Relaxed structures from a DFT study of CH2 on Se's site in free-standing monolayer 2H-WSe2

They can include metastable forms and reference structures, such as a clean host or a free molecule. Learned potentials proposed many of the starting structures, and made any amorphous part.

A slab (CH2Se71W36), relaxed in HSE06:
110
Lattice="19.7233 0 0 -9.8616 17.0809 0 0 0 19" pbc="T T F"
Se 0.007 1.902 7.515
Se 3.278 1.903 7.638
Se 6.57 1.899 7.649
Se 9.86 1.899 7.649
Se 13.148 1.899 7.638
Se 16.433 1.897 7.607
Se 1.643 4.735 7.638
Se 4.929 4.743 7.645
Se 14.792 4.748 7.637
Se -1.64 4.75 7.616
Se -3.288 7.588 7.646
Se 0 7.599 7.635
Se 3.287 7.588 7.649
Se -1.646 10.438 7.648
Se 1.644 10.438 7.647
Se 4.932 10.436 7.648
Se 8.22 10.437 7.65
Se -6.577 13.285 7.647
Se -3.288 13.282 7.648
Se -0.002 13.284 7.647
Se 3.285 13.282 7.643
Se 6.576 13.283 7.638
Se 9.866 13.282 7.637
Se -8.211 16.133 7.617
Se -4.925 16.128 7.636
Se -1.645 16.131 7.648
Se 1.64 16.131 7.643
Se 4.924 16.127 7.625
Se 8.217 16.129 7.608
Se 8.217 4.745 7.654
Se 11.505 4.746 7.65
Se 6.575 7.59 7.653
Se 9.863 7.591 7.654
Se 13.149 7.593 7.652
Se -4.933 10.437 7.652
Se 11.507 10.437 7.652
W 0.003 0.064 9.241
W -1.588 2.817 9.24
W 9.861 0 9.308
W 13.154 -0.001 9.296
W 16.439 0.001 9.269
W 1.573 2.807 9.275
W 4.92 2.849 9.306
W 8.215 2.846 9.312
W 11.509 2.845 9.307
W 14.804 2.848 9.287
W -3.278 5.678 9.296
W -0.006 5.692 9.285
W 3.284 5.683 9.306
W 6.569 5.69 9.314
W 9.862 5.693 9.314
W 13.154 5.691 9.308
W -4.928 8.537 9.312
W -1.642 8.536 9.305
W 1.64 8.537 9.306
W 4.93 8.539 9.311
W 8.219 8.54 9.314
W 11.506 8.541 9.315
W -6.576 11.391 9.312
W -3.289 11.386 9.311
W -0.001 11.386 9.308
W 3.288 11.387 9.307
W 6.576 11.391 9.307
W 9.863 11.392 9.308
W -8.226 14.25 9.297
W -4.933 14.237 9.305
W -1.645 14.233 9.309
W 1.644 14.234 9.305
W 4.934 14.238 9.296
W 8.226 14.243 9.288
W -6.578 17.077 9.286
W -3.293 17.079 9.307
C -0.127 1.824 10.459
Se 3.26 1.886 10.941
Se 16.485 1.9 10.923
H 0.812 2.37 10.91
Se -1.619 4.687 10.938
Se 1.619 4.729 10.942
Se 4.947 16.141 10.95
Se -8.255 16.183 10.939
Se 8.245 16.172 10.923
Se 6.565 1.895 10.968
Se 9.865 1.897 10.97
Se 13.168 1.897 10.957
Se 4.921 4.739 10.973
Se 8.216 4.742 10.973
Se 11.511 4.741 10.97
Se 14.806 4.733 10.959
Se -3.279 7.573 10.965
Se -0.003 7.58 10.962
Se 3.282 7.585 10.966
Se 6.572 7.59 10.973
Se 9.862 7.591 10.976
Se 13.153 7.587 10.973
Se -4.931 10.437 10.973
Se -1.644 10.433 10.969
Se 1.644 10.436 10.968
Se 4.932 10.441 10.969
Se 8.218 10.444 10.97
Se 11.504 10.443 10.973
Se -6.586 13.3 10.965
Se -3.291 13.286 10.969
Se 0.001 13.285 10.969
Se 3.293 13.29 10.964
Se 6.584 13.301 10.958
Se 9.859 13.301 10.96
Se -4.943 16.135 10.963
Se -1.646 16.132 10.968
Se 1.65 16.134 10.964
H -0.456 1.639 11.485

A slab (CH2Se71W36), relaxed in HSE06:
110
Lattice="19.7233 0 0 -9.8616 17.0809 0 0 0 19" pbc="T T F"
Se 0 1.871 7.516
Se 3.302 1.89 7.671
Se 6.577 1.898 7.733
Se 9.862 1.899 7.746
Se 13.147 1.898 7.733
Se 16.422 1.891 7.671
Se 4.945 4.747 7.722
Se 8.222 4.744 7.747
Se 11.501 4.744 7.747
Se 14.779 4.747 7.722
Se -1.675 4.772 7.662
Se 1.676 4.772 7.662
Se -3.295 7.599 7.729
Se 0 7.615 7.702
Se 3.295 7.599 7.729
Se 6.578 7.593 7.747
Se 13.145 7.593 7.747
Se -4.934 10.439 7.744
Se -1.646 10.443 7.739
Se 1.646 10.443 7.739
Se 4.935 10.439 7.744
Se 8.219 10.436 7.746
Se 11.505 10.436 7.746
Se -6.573 13.28 7.73
Se -3.285 13.282 7.739
Se 0 13.285 7.741
Se 3.285 13.282 7.739
Se 6.574 13.28 7.73
Se 9.862 13.277 7.723
Se -8.204 16.116 7.676
Se -4.918 16.123 7.713
Se -1.64 16.131 7.74
Se 1.64 16.131 7.739
Se 4.918 16.123 7.713
Se 8.205 16.116 7.676
Se 9.862 7.591 7.752
H 0 3.818 9.239
W 3.281 0.002 9.345
W 16.443 0.002 9.345
W 0 0.069 9.288
W -1.582 2.788 9.289
W 1.582 2.788 9.289
W 0 5.712 9.342
W 6.567 -0.001 9.39
W 9.862 0 9.404
W 13.157 -0.001 9.39
W 4.907 2.845 9.372
W 8.213 2.845 9.405
W 11.511 2.845 9.405
W 14.817 2.845 9.372
W 3.291 5.685 9.371
W 6.572 5.69 9.402
W 9.862 5.692 9.412
W 13.151 5.69 9.402
W 16.433 5.685 9.372
W -4.928 8.539 9.404
W -1.639 8.532 9.388
W 1.64 8.532 9.388
W 4.929 8.539 9.403
W 8.218 8.541 9.412
W 11.506 8.541 9.412
W -6.576 11.392 9.404
W -3.29 11.386 9.403
W 0 11.386 9.401
W 3.29 11.386 9.403
W 6.576 11.392 9.404
W 9.862 11.393 9.401
W -8.225 14.248 9.372
W -4.935 14.238 9.39
W -1.644 14.234 9.402
W 1.645 14.234 9.402
W 4.936 14.238 9.39
W 8.225 14.248 9.372
C 0 1.859 10.397
Se 3.201 1.896 11.003
Se 6.543 1.898 11.049
Se 13.18 1.898 11.049
Se 16.523 1.896 11.003
Se -1.626 4.684 11.007
Se 1.627 4.684 11.007
Se 4.913 4.73 11.045
Se 14.811 4.73 11.045
Se -3.277 7.571 11.05
Se 0 7.568 11.043
Se 3.277 7.571 11.05
Se 9.862 13.311 11.044
Se -4.958 16.145 11.038
Se 4.958 16.145 11.038
Se -8.263 16.198 10.996
Se 8.264 16.198 10.996
Se 9.862 1.897 11.065
Se 8.212 4.74 11.069
Se 11.512 4.74 11.069
Se 6.569 7.587 11.067
Se 9.862 7.592 11.074
Se 13.155 7.587 11.067
Se -4.932 10.44 11.066
Se -1.643 10.428 11.058
Se 1.644 10.428 11.058
Se 4.933 10.44 11.066
Se 8.22 10.447 11.067
Se 11.504 10.447 11.067
Se -6.59 13.308 11.051
Se -3.295 13.29 11.059
Se 0 13.284 11.064
Se 3.296 13.29 11.059
Se 6.59 13.308 11.051
Se -1.652 16.135 11.06
Se 1.653 16.135 11.06
H 0 1.882 11.484

A slab (CH2Se71W36, charge -1, net moment 1 μB), relaxed in r2SCAN+rVV10:
110
Lattice="19.7951 0 0 -9.8975 17.143 0 0 0 19" pbc="T T F"
Se 0.001 1.808 7.497
Se 0.001 7.717 7.65
Se 3.307 1.888 7.671
Se 6.593 1.904 7.744
Se 13.204 1.904 7.744
Se 16.49 1.888 7.671
Se -1.631 4.779 7.699
Se 1.634 4.779 7.699
Se 4.939 4.759 7.733
Se 14.858 4.759 7.733
Se -3.289 7.626 7.739
Se 3.292 7.626 7.74
Se -6.589 13.312 7.736
Se -3.294 13.336 7.746
Se 0.001 13.345 7.749
Se 3.297 13.336 7.746
Se 6.592 13.311 7.736
Se 9.899 13.304 7.727
Se -8.221 16.14 7.674
Se 8.223 16.14 7.674
Se -4.935 16.177 7.72
Se -1.646 16.194 7.749
Se 1.648 16.194 7.749
Se 4.937 16.177 7.719
Se 9.899 1.906 7.756
Se 8.246 4.756 7.757
Se 11.551 4.756 7.757
Se 6.592 7.61 7.758
Se 9.899 7.607 7.761
Se 13.205 7.61 7.758
Se -4.944 10.47 7.752
Se -1.652 10.498 7.752
Se 1.655 10.498 7.752
Se 4.946 10.47 7.752
Se 8.246 10.458 7.755
Se 11.551 10.458 7.755
H 0.001 3.701 9.227
W 0.001 0.014 9.285
W -1.554 2.732 9.295
W 1.557 2.732 9.295
W 9.899 0.002 9.417
W 4.908 2.845 9.384
W 14.889 2.845 9.384
W 8.241 2.851 9.418
W 11.557 2.851 9.418
W -3.282 5.706 9.382
W 3.284 5.706 9.383
W 6.585 5.7 9.414
W 9.899 5.704 9.424
W 13.212 5.7 9.414
W 0.001 5.909 9.36
W -4.933 8.567 9.415
W -1.621 8.579 9.401
W 1.624 8.579 9.401
W 4.935 8.567 9.415
W 8.246 8.559 9.423
W 11.551 8.559 9.423
W -6.595 11.421 9.415
W -3.303 11.439 9.416
W 0.001 11.446 9.415
W 3.306 11.439 9.416
W 6.597 11.421 9.415
W 9.899 11.418 9.411
W -4.951 14.285 9.401
W -1.65 14.291 9.415
W 1.652 14.291 9.415
W 4.953 14.285 9.401
W 8.252 14.276 9.379
W 11.545 14.276 9.379
W -6.606 17.135 9.352
W -3.309 17.14 9.403
W 3.311 17.14 9.403
W 6.609 17.135 9.352
C 0.001 1.779 10.414
Se 3.198 1.892 11.022
Se 16.599 1.892 11.022
Se -1.586 4.687 10.989
Se 1.589 4.687 10.989
Se -8.289 16.229 11.004
Se 8.291 16.229 11.004
Se 6.558 1.904 11.063
Se 9.899 1.904 11.082
Se 13.239 1.904 11.063
Se 4.907 4.742 11.057
Se 14.89 4.742 11.057
Se 8.236 4.752 11.083
Se 11.562 4.752 11.083
Se -3.272 7.596 11.063
Se 3.275 7.596 11.063
Se 6.583 7.605 11.079
Se 9.899 7.608 11.088
Se 13.214 7.605 11.079
Se 0.001 7.67 11.125
Se -4.944 10.471 11.081
Se -1.651 10.484 11.072
Se 1.653 10.484 11.072
Se 4.946 10.472 11.081
Se 8.248 10.471 11.08
Se 11.549 10.471 11.08
Se -6.609 13.343 11.064
Se -3.307 13.345 11.077
Se 0.001 13.344 11.082
Se 3.309 13.345 11.077
Se 6.611 13.343 11.064
Se 9.899 13.341 11.055
Se -4.979 16.2 11.051
Se -1.659 16.198 11.076
Se 1.662 16.198 11.076
Se 4.982 16.2 11.051
H 0.001 1.796 11.503

A slab (CH2Se71W36, charge -1, net moment 1 μB), relaxed in r2SCAN+rVV10:
110
Lattice="19.7951 0 0 -9.8975 17.143 0 0 0 19" pbc="T T F"
Se 0.001 1.938 7.486
Se 3.298 1.897 7.62
Se 16.499 1.897 7.62
Se -1.651 4.778 7.609
Se 1.653 4.778 7.609
Se 4.949 4.758 7.646
Se 14.848 4.758 7.646
Se -3.3 7.625 7.64
Se 0.001 7.637 7.628
Se 3.302 7.625 7.64
Se -6.591 13.329 7.641
Se 6.593 13.33 7.641
Se 9.899 13.313 7.647
Se -4.952 16.189 7.645
Se 4.954 16.189 7.646
Se 6.593 1.904 7.655
Se 9.899 1.904 7.661
Se 13.204 1.904 7.655
Se 8.249 4.756 7.661
Se 11.548 4.756 7.662
Se 6.599 7.615 7.658
Se 9.899 7.613 7.66
Se 13.198 7.615 7.658
Se -4.95 10.477 7.658
Se -1.649 10.484 7.651
Se 1.652 10.484 7.651
Se 4.953 10.477 7.658
Se 8.247 10.467 7.661
Se 11.55 10.467 7.661
Se -3.299 13.336 7.657
Se 0.001 13.339 7.653
Se 3.301 13.336 7.657
Se -8.281 16.182 7.668
Se -1.649 16.192 7.658
Se 1.652 16.192 7.658
Se 8.283 16.182 7.668
W -1.583 2.838 9.243
W 1.585 2.838 9.243
W 3.293 0.007 9.296
W 6.591 0.001 9.316
W 9.899 0.002 9.323
W 13.206 0.001 9.317
W 16.504 0.007 9.296
W 0.001 0.176 9.288
W 8.244 2.85 9.324
W 11.553 2.85 9.324
W 4.925 2.851 9.305
W 14.873 2.851 9.306
W -3.289 5.716 9.296
W 0.001 5.724 9.275
W 3.292 5.716 9.295
W 6.594 5.708 9.318
W 9.899 5.712 9.325
W 13.203 5.708 9.318
W -4.941 8.566 9.316
W -1.647 8.57 9.305
W 1.649 8.57 9.305
W 4.943 8.566 9.316
W 8.249 8.562 9.324
W 11.548 8.562 9.324
W -6.596 11.439 9.321
W -3.298 11.43 9.318
W 0.001 11.435 9.316
W 3.3 11.43 9.318
W 6.598 11.439 9.321
W 9.899 11.422 9.322
W 8.249 14.235 9.315
W 11.548 14.235 9.315
W -4.956 14.287 9.317
W -1.647 14.286 9.32
W 1.649 14.286 9.32
W 4.958 14.287 9.317
C 0.001 2.097 10.486
H 0.001 1.002 10.929
Se 3.222 1.914 10.948
Se 16.575 1.914 10.949
Se -1.625 4.729 10.932
Se 1.627 4.728 10.932
Se -8.274 16.203 10.934
Se 8.276 16.203 10.934
Se 6.573 1.905 10.979
Se 9.899 1.903 10.988
Se 13.224 1.905 10.979
Se 4.928 4.755 10.968
Se 8.242 4.756 10.985
Se 11.555 4.756 10.985
Se 14.869 4.755 10.969
Se -3.287 7.608 10.973
Se 0.001 7.607 10.962
Se 3.289 7.608 10.972
Se 6.591 7.612 10.982
Se 9.899 7.615 10.99
Se 13.206 7.612 10.982
Se -4.947 10.473 10.98
Se -1.647 10.471 10.976
Se 1.649 10.471 10.976
Se 4.949 10.473 10.98
Se 8.245 10.47 10.984
Se 11.552 10.47 10.985
Se -6.592 13.335 10.994
Se -3.302 13.336 10.98
Se 0.001 13.334 10.985
Se 3.304 13.336 10.98
Se 6.594 13.335 10.994
Se 9.899 13.321 10.99
Se -4.968 16.2 10.974
Se -1.655 16.192 10.983
Se 1.657 16.192 10.983
Se 4.97 16.2 10.974
H 0.001 2.482 11.514

A slab (CH2Se71W36, charge -1, net moment 1 μB), relaxed in r2SCAN+rVV10:
110
Lattice="19.7951 0 0 -9.8975 17.143 0 0 0 19" pbc="T T F"
Se -0.034 1.884 7.486
Se 6.602 1.899 7.641
Se 13.187 1.9 7.64
Se 16.476 1.896 7.61
Se -1.645 4.761 7.621
Se 4.964 4.77 7.647
Se 14.846 4.76 7.646
Se 0.001 7.613 7.646
Se 3.296 7.624 7.641
Se 6.59 13.326 7.64
Se 9.897 13.334 7.646
Se -8.246 16.194 7.621
Se -4.953 16.193 7.646
Se 4.929 16.179 7.629
Se 8.231 16.177 7.61
Se 3.286 1.938 7.669
Se 9.892 1.904 7.658
Se 1.672 4.732 7.669
Se 8.253 4.762 7.661
Se 11.548 4.761 7.658
Se -3.299 7.611 7.655
Se 6.602 7.623 7.661
Se 9.899 7.619 7.66
Se 13.199 7.62 7.661
Se -4.951 10.474 7.661
Se -1.654 10.472 7.658
Se 1.644 10.471 7.658
Se 4.946 10.471 7.658
Se 8.248 10.477 7.658
Se 11.549 10.477 7.662
Se -6.604 13.337 7.655
Se -3.305 13.331 7.658
Se -0.008 13.328 7.653
Se 3.29 13.326 7.651
Se -1.656 16.187 7.658
Se 1.639 16.185 7.651
W -0.021 0.063 9.244
W -1.605 2.807 9.244
W 3.286 0.001 9.296
W 6.589 0.004 9.317
W 1.49 2.764 9.288
W 8.236 2.848 9.321
W 14.846 2.846 9.296
W 4.991 2.881 9.315
W 11.552 2.851 9.316
W -3.285 5.692 9.306
W -0.005 5.702 9.296
W 3.342 5.738 9.315
W 6.601 5.715 9.322
W 9.902 5.716 9.324
W 13.202 5.71 9.318
W -4.943 8.568 9.324
W -1.65 8.561 9.317
W 1.65 8.56 9.317
W 4.936 8.565 9.321
W 8.252 8.574 9.324
W 11.546 8.57 9.325
W -6.598 11.434 9.324
W -3.304 11.425 9.323
W -0.005 11.427 9.32
W 3.294 11.425 9.318
W 6.596 11.435 9.316
W 9.897 11.434 9.318
W -8.259 14.308 9.306
W -4.957 14.29 9.317
W -1.653 14.281 9.32
W 1.64 14.28 9.316
W 4.946 14.285 9.306
W 8.239 14.29 9.296
W -0.005 17.139 9.318
W 3.297 17.14 9.306
W 6.586 17.135 9.275
C -0.172 1.804 10.487
Se 3.271 1.921 10.934
Se 16.532 1.898 10.933
H 0.776 2.351 10.93
Se -1.621 4.687 10.949
Se 1.65 4.728 10.934
Se 8.261 16.224 10.933
Se -8.298 16.251 10.949
Se 6.597 1.897 10.995
Se 9.897 1.903 10.98
Se 13.208 1.898 10.973
Se 14.86 4.744 10.969
Se 4.957 4.766 10.99
Se 8.252 4.76 10.985
Se 11.554 4.756 10.982
Se -3.29 7.593 10.979
Se -0.001 7.594 10.974
Se 3.292 7.62 10.995
Se 6.599 7.623 10.985
Se 9.898 7.619 10.99
Se 13.202 7.613 10.985
Se -4.95 10.475 10.988
Se -1.651 10.467 10.983
Se 1.645 10.469 10.98
Se 4.947 10.476 10.98
Se 8.247 10.484 10.982
Se 11.545 10.482 10.985
Se -3.308 13.336 10.983
Se -0.004 13.33 10.985
Se 3.299 13.334 10.976
Se 6.598 13.346 10.973
Se -6.615 13.353 10.979
Se 9.889 13.353 10.969
Se -4.971 16.201 10.975
Se -1.658 16.189 10.98
Se 1.651 16.189 10.976
Se 4.955 16.194 10.962
H -0.506 1.611 11.514

A slab (CH2Se71W36, charge -1, net moment 1 μB), relaxed in HSE06:
110
Lattice="19.7233 0 0 -9.8616 17.0809 0 0 0 19" pbc="T T F"
Se 0 1.959 7.478
Se 3.281 1.89 7.621
Se 16.443 1.89 7.621
Se 4.93 4.741 7.642
Se 14.794 4.741 7.642
Se -1.647 4.773 7.606
Se 1.647 4.773 7.606
Se -3.288 7.601 7.639
Se 0 7.617 7.625
Se 3.289 7.601 7.639
Se -1.645 10.451 7.647
Se 1.645 10.451 7.647
Se -6.568 13.277 7.637
Se 6.569 13.277 7.637
Se 9.862 13.25 7.645
Se -4.942 16.13 7.644
Se 4.943 16.13 7.644
Se 6.566 1.896 7.655
Se 9.862 1.896 7.659
Se 13.158 1.896 7.655
Se 8.217 4.737 7.658
Se 11.506 4.737 7.658
Se 6.573 7.585 7.654
Se 9.862 7.582 7.658
Se 13.151 7.585 7.654
Se -4.932 10.439 7.654
Se 4.932 10.439 7.654
Se 8.214 10.424 7.658
Se 11.51 10.424 7.658
Se -3.29 13.29 7.657
Se 0 13.293 7.652
Se 3.291 13.29 7.657
Se -8.268 16.121 7.677
Se -1.646 16.135 7.656
Se 1.647 16.135 7.656
Se 8.268 16.121 7.677
W -1.577 2.847 9.239
W 1.578 2.847 9.239
W 3.275 0.005 9.292
W 9.862 0.001 9.318
W 16.449 0.005 9.292
W 0 0.223 9.285
W 4.903 2.846 9.3
W 8.212 2.841 9.318
W 11.512 2.841 9.318
W 14.82 2.846 9.3
W -3.282 5.698 9.29
W 0 5.712 9.269
W 3.282 5.698 9.29
W 6.568 5.686 9.312
W 9.862 5.686 9.319
W 13.156 5.686 9.312
W -4.925 8.538 9.311
W -1.641 8.546 9.3
W 1.642 8.546 9.3
W 4.926 8.538 9.311
W 8.216 8.527 9.318
W 11.508 8.527 9.318
W -6.569 11.392 9.315
W -3.288 11.389 9.312
W 0 11.395 9.31
W 3.288 11.389 9.312
W 6.57 11.392 9.315
W 9.862 11.368 9.317
W -4.943 14.236 9.312
W -1.643 14.238 9.315
W 1.644 14.237 9.315
W 4.943 14.236 9.312
W 8.221 14.162 9.31
W 11.503 14.162 9.31
W -3.299 17.078 9.312
W 3.3 17.078 9.312
C 0 2.124 10.494
H 0 1.024 10.93
Se 3.207 1.909 10.938
Se 16.517 1.909 10.938
Se -1.621 4.724 10.925
Se 1.622 4.724 10.925
Se -8.26 16.139 10.918
Se 8.26 16.139 10.918
Se 6.546 1.898 10.968
Se 9.862 1.896 10.978
Se 13.178 1.898 10.968
Se 4.909 4.739 10.962
Se 8.211 4.738 10.976
Se 11.513 4.738 10.976
Se 14.815 4.739 10.962
Se -3.276 7.585 10.963
Se 0 7.587 10.953
Se 3.276 7.585 10.963
Se 6.565 7.582 10.973
Se 9.862 7.583 10.979
Se 13.159 7.582 10.973
Se -4.928 10.435 10.973
Se -1.642 10.438 10.968
Se 1.642 10.438 10.968
Se 4.929 10.435 10.973
Se 8.212 10.426 10.976
Se 11.511 10.426 10.976
Se -6.569 13.281 10.989
Se -3.293 13.29 10.971
Se 0 13.288 10.975
Se 3.293 13.29 10.971
Se 6.57 13.281 10.989
Se 9.862 13.257 10.982
Se -4.957 16.141 10.967
Se -1.652 16.135 10.975
Se 1.652 16.135 10.975
Se 4.958 16.142 10.967
H -0.002 2.502 11.522

A slab (CH2Se71W36, charge -1, net moment 1 μB), relaxed in HSE06:
110
Lattice="19.7233 0 0 -9.8616 17.0809 0 0 0 19" pbc="T T F"
Se 0.001 1.795 7.504
Se 3.295 1.881 7.67
Se 6.568 1.901 7.745
Se 13.156 1.901 7.745
Se 16.429 1.881 7.67
Se 4.918 4.744 7.733
Se 14.805 4.745 7.733
Se -1.618 4.761 7.71
Se 1.619 4.761 7.71
Se -3.276 7.601 7.742
Se 3.276 7.601 7.742
Se 0 7.707 7.65
Se -6.565 13.264 7.736
Se -3.283 13.292 7.747
Se 0 13.302 7.75
Se 3.284 13.292 7.747
Se 6.566 13.264 7.736
Se 9.862 13.256 7.727
Se -8.189 16.081 7.674
Se -4.917 16.12 7.719
Se -1.64 16.139 7.749
Se 1.641 16.139 7.749
Se 4.917 16.12 7.719
Se 8.19 16.081 7.673
Se 9.862 1.903 7.756
Se 8.215 4.742 7.757
Se 11.509 4.742 7.757
Se 6.566 7.585 7.759
Se 9.862 7.581 7.761
Se 13.158 7.585 7.759
Se -4.927 10.435 7.752
Se 4.927 10.435 7.752
Se 8.215 10.422 7.754
Se 11.509 10.422 7.754
Se -1.648 10.47 7.751
Se 1.649 10.47 7.751
H -0.001 3.669 9.226
W 0 0.006 9.282
W -1.553 2.716 9.293
W 1.553 2.715 9.293
W -6.58 17.073 9.349
W 6.581 17.073 9.349
W 6.564 0 9.399
W 9.862 0.006 9.414
W 13.16 0 9.399
W 4.889 2.839 9.381
W 8.209 2.845 9.414
W 11.514 2.845 9.414
W 14.835 2.839 9.381
W -3.271 5.687 9.38
W 3.272 5.687 9.38
W 6.559 5.681 9.41
W 9.862 5.686 9.421
W 13.165 5.681 9.41
W 0 5.912 9.36
W -4.915 8.539 9.412
W 4.916 8.539 9.412
W 8.215 8.529 9.419
W 11.509 8.529 9.419
W -1.619 8.561 9.399
W 1.62 8.561 9.399
W -6.571 11.38 9.411
W -3.294 11.402 9.413
W 0 11.412 9.412
W 3.294 11.402 9.413
W 6.572 11.38 9.411
W 9.862 11.377 9.407
W -4.934 14.236 9.397
W -1.645 14.245 9.412
W 1.645 14.245 9.412
W 4.935 14.236 9.397
W 8.221 14.223 9.375
W 11.503 14.223 9.375
C 0 1.765 10.41
Se 3.188 1.884 11.018
Se 16.536 1.884 11.018
Se -1.576 4.671 10.975
Se 1.576 4.671 10.975
Se 9.862 13.293 11.048
Se -4.961 16.143 11.045
Se 4.962 16.143 11.045
Se -8.258 16.168 10.997
Se 8.258 16.168 10.997
Se 6.533 1.9 11.055
Se 9.862 1.901 11.075
Se 13.191 1.9 11.055
Se 4.887 4.727 11.052
Se 8.204 4.738 11.076
Se 11.519 4.738 11.076
Se 14.837 4.727 11.052
Se -3.26 7.572 11.056
Se 3.261 7.572 11.055
Se 6.558 7.579 11.072
Se 9.862 7.583 11.081
Se 13.166 7.579 11.072
Se 0 7.662 11.122
Se -4.927 10.436 11.075
Se 4.927 10.436 11.075
Se 8.217 10.434 11.073
Se 11.507 10.434 11.073
Se -1.647 10.456 11.067
Se 1.647 10.456 11.067
Se -6.586 13.295 11.057
Se -3.296 13.301 11.07
Se 0 13.302 11.076
Se 3.297 13.301 11.07
Se 6.586 13.295 11.056
Se -1.654 16.144 11.07
Se 1.655 16.144 11.07
H 0 1.783 11.496

A slab (CH2Se71W36, charge -2), relaxed in r2SCAN+rVV10:
110
Lattice="19.7951 0 0 -9.8975 17.143 0 0 0 19" pbc="T T F"
Se -0.062 1.869 7.46
Se 6.61 1.894 7.625
Se 13.181 1.897 7.637
Se 16.465 1.889 7.607
Se -1.638 4.758 7.623
Se 4.983 4.781 7.647
Se 3.296 7.634 7.625
Se 6.584 13.324 7.637
Se -8.246 16.203 7.623
Se 4.919 16.173 7.627
Se 8.218 16.172 7.606
Se 9.889 1.906 7.664
Se 3.285 1.97 7.697
Se 1.699 4.717 7.697
Se 8.262 4.765 7.663
Se 11.552 4.76 7.662
Se 14.852 4.756 7.652
Se -3.293 7.607 7.661
Se 0.005 7.603 7.652
Se 6.609 7.629 7.663
Se 9.903 7.622 7.66
Se 13.204 7.621 7.668
Se -4.949 10.476 7.666
Se -1.654 10.469 7.664
Se 1.641 10.466 7.665
Se 4.946 10.468 7.664
Se 8.249 10.481 7.661
Se 11.553 10.481 7.668
Se -6.605 13.344 7.661
Se -3.307 13.333 7.664
Se -0.012 13.326 7.656
Se 3.284 13.323 7.655
Se 9.895 13.341 7.651
Se -4.96 16.203 7.651
Se -1.662 16.188 7.665
Se 1.634 16.182 7.655
W 19.748 0.071 9.243
W 18.184 2.781 9.243
W 3.287 0.014 9.302
W 6.586 0.015 9.321
W 1.42 2.725 9.298
W 8.225 2.846 9.323
W 11.556 2.849 9.318
W 14.837 2.834 9.296
W 5.043 2.899 9.318
W -3.277 5.687 9.309
W 0.006 5.697 9.302
W 6.611 5.721 9.324
W 9.909 5.721 9.326
W 13.205 5.708 9.321
W 3.383 5.775 9.318
W -4.936 8.57 9.329
W -1.647 8.558 9.323
W 1.656 8.553 9.322
W 4.927 8.557 9.323
W 8.26 8.578 9.326
W 11.545 8.57 9.329
W -6.593 11.441 9.329
W -3.305 11.425 9.329
W -0.007 11.428 9.325
W 3.291 11.424 9.321
W 6.596 11.441 9.318
W 9.897 11.439 9.32
W -8.26 14.318 9.308
W -4.96 14.295 9.322
W -1.653 14.28 9.325
W 1.633 14.276 9.319
W 4.943 14.282 9.306
W 8.224 14.289 9.296
W -0.008 17.138 9.321
W 3.293 17.14 9.306
W 6.572 17.128 9.273
C -0.212 1.783 10.507
Se 16.523 1.889 10.933
Se 3.275 1.957 10.916
H 0.755 2.341 10.937
Se -1.614 4.673 10.948
Se 1.683 4.715 10.917
Se 8.248 16.221 10.933
Se -8.307 16.265 10.947
Se 6.605 1.894 11.016
Se 9.894 1.905 10.978
Se 13.204 1.894 10.978
Se 14.865 4.737 10.967
Se 4.977 4.778 10.995
Se 8.261 4.763 10.986
Se 11.558 4.754 10.983
Se -3.284 7.587 10.983
Se 0.004 7.585 10.979
Se 3.294 7.63 11.016
Se 6.606 7.629 10.986
Se 9.9 7.621 10.994
Se 13.206 7.614 10.986
Se -4.949 10.476 10.993
Se -1.65 10.465 10.989
Se 1.644 10.465 10.982
Se 4.948 10.473 10.978
Se 8.247 10.489 10.982
Se 11.547 10.487 10.986
Se -3.309 13.338 10.988
Se -0.007 13.329 10.991
Se 3.296 13.333 10.977
Se 6.593 13.345 10.978
Se -6.618 13.362 10.983
Se 9.886 13.362 10.967
Se -4.976 16.211 10.979
Se -1.662 16.191 10.982
Se 1.647 16.187 10.977
Se 4.947 16.19 10.963
H -0.537 1.595 11.54
